Relaxed structures: GaAs0.3125Sb0.6875/InAs on In0.875Al0.125As(001)

Each layer is strained to the substrate's lattice, and an alloy is one quasirandom cell.

Bulk GaAs0.3125Sb0.6875, strained in its (001) plane (5 As, 16 Ga and 11 Sb atoms), relaxed in r2SCAN+rVV10:
32
Lattice="8.5334 0 0 0 8.5334 0 0 0 11.8098" pbc="T T T"
Ga 4.149 0.001 0.849
Ga 0.002 4.278 0.759
Ga 4.264 4.265 0.792
Ga 0.114 8.519 0.821
Sb 2.114 4.275 2.292
Sb 6.419 4.281 2.293
As 2.112 8.516 2.301
Sb 6.417 8.523 2.287
Ga 2.044 2.039 3.697
Ga 6.507 2.144 3.797
Ga 2.122 6.483 3.767
Ga 6.407 6.393 3.86
As 0.041 2.13 5.171
Sb 4.243 2.129 5.165
As 0.029 6.406 5.169
As 4.235 6.399 5.158
Ga 0.099 4.275 6.549
Ga 0.009 8.53 6.496
Ga 4.16 4.361 6.61
Ga 4.264 8.43 6.558
As 2.119 4.288 8.028
Sb 6.407 4.286 8.048
Sb 2.123 8.52 8.047
Sb 6.414 8.517 8.043
Ga 2.135 2.237 9.461
Ga 2.118 6.303 9.484
Ga 6.394 2.121 9.571
Ga 6.413 6.415 9.599
Sb 0.034 2.132 11.064
Sb 4.229 2.134 11.074
Sb 0.037 6.401 11.07
Sb 4.229 6.4 11.076

A superlattice of the two layers (33 As, 24 Ga, 24 In and 15 Sb atoms), relaxed in r2SCAN:
96
Lattice="8.5334 0 0 0 8.5334 0 0 0 36.1569" pbc="T T T"
Ga 0.007 4.29 0.701
Ga 4.26 4.264 0.752
Ga 0.081 8.505 0.811
Ga 4.177 8.532 0.854
Sb 2.11 4.277 2.254
Sb 6.424 4.284 2.256
As 2.107 8.512 2.266
Sb 6.417 8.519 2.308
Ga 2.042 2.04 3.669
Ga 2.119 6.48 3.742
Ga 6.511 2.156 3.783
Ga 6.408 6.381 3.85
Sb 4.241 2.133 5.149
As 4.231 6.395 5.149
As 0.045 2.134 5.159
As 0.032 6.403 5.161
Ga 0.1 4.276 6.548
Ga 4.262 8.431 6.549
Ga 0.012 8.531 6.489
Ga 4.158 4.36 6.605
As 2.12 4.288 8.029
Sb 2.124 8.522 8.049
Sb 6.414 8.517 8.042
Sb 6.405 4.285 8.051
Ga 2.135 2.242 9.471
Ga 2.118 6.3 9.49
Ga 6.393 2.121 9.581
Ga 6.414 6.415 9.606
Sb 0.035 2.137 11.08
Sb 4.226 2.139 11.089
Sb 0.04 6.396 11.083
Sb 4.228 6.396 11.09
Ga 0 4.28 12.601
Ga 4.266 4.266 12.634
Ga 0.121 8.518 12.643
Ga 4.141 0.001 12.671
Sb 2.114 4.276 14.143
Sb 6.419 4.284 14.15
As 2.111 8.517 14.141
Sb 6.416 8.521 14.087
Ga 2.038 2.036 15.557
Ga 6.516 2.115 15.626
Ga 2.127 6.488 15.632
Ga 6.399 6.426 15.699
As 0.026 2.106 17.015
Sb 4.259 2.11 17
As 0.012 6.428 17.003
As 4.249 6.432 17.009
In 0.022 4.278 18.554
In 4.247 4.355 18.632
In 0.001 8.523 18.602
In 4.268 8.452 18.684
As 6.421 4.285 20.123
As 2.113 4.286 20.163
As 2.113 8.516 20.18
As 6.423 8.515 20.177
In 2.131 2.137 21.695
In 6.403 2.145 21.684
In 2.113 6.397 21.732
In 6.423 6.388 21.72
As 4.27 2.137 23.234
As 8.531 2.138 23.241
As 4.271 6.395 23.243
As 8.531 6.395 23.284
In 4.269 0.002 24.785
In 8.532 0.009 24.8
In 0 4.257 24.806
In 4.268 4.264 24.791
As 2.137 0.003 26.338
As 6.397 0.003 26.337
As 2.137 4.263 26.338
As 6.397 4.263 26.338
In 2.135 2.135 27.885
In 6.399 2.134 27.881
In 2.134 6.397 27.882
In 6.4 6.399 27.878
As 4.27 2.138 29.422
As 8.53 2.137 29.425
As 4.27 6.395 29.424
As 8.53 6.395 29.425
In 0 0 30.961
In 4.267 0.002 30.954
In 4.277 4.263 30.974
In 8.523 4.265 30.98
As 2.138 0.003 32.492
As 6.396 0.003 32.496
As 2.137 4.261 32.504
As 6.396 4.262 32.548
In 2.134 2.127 34.044
In 2.147 6.404 34.026
In 6.397 2.105 34.077
In 6.387 6.427 34.061
As 0.016 2.107 35.615
As 4.247 2.108 35.625
As 0.018 6.424 35.567
As 4.249 6.422 35.623
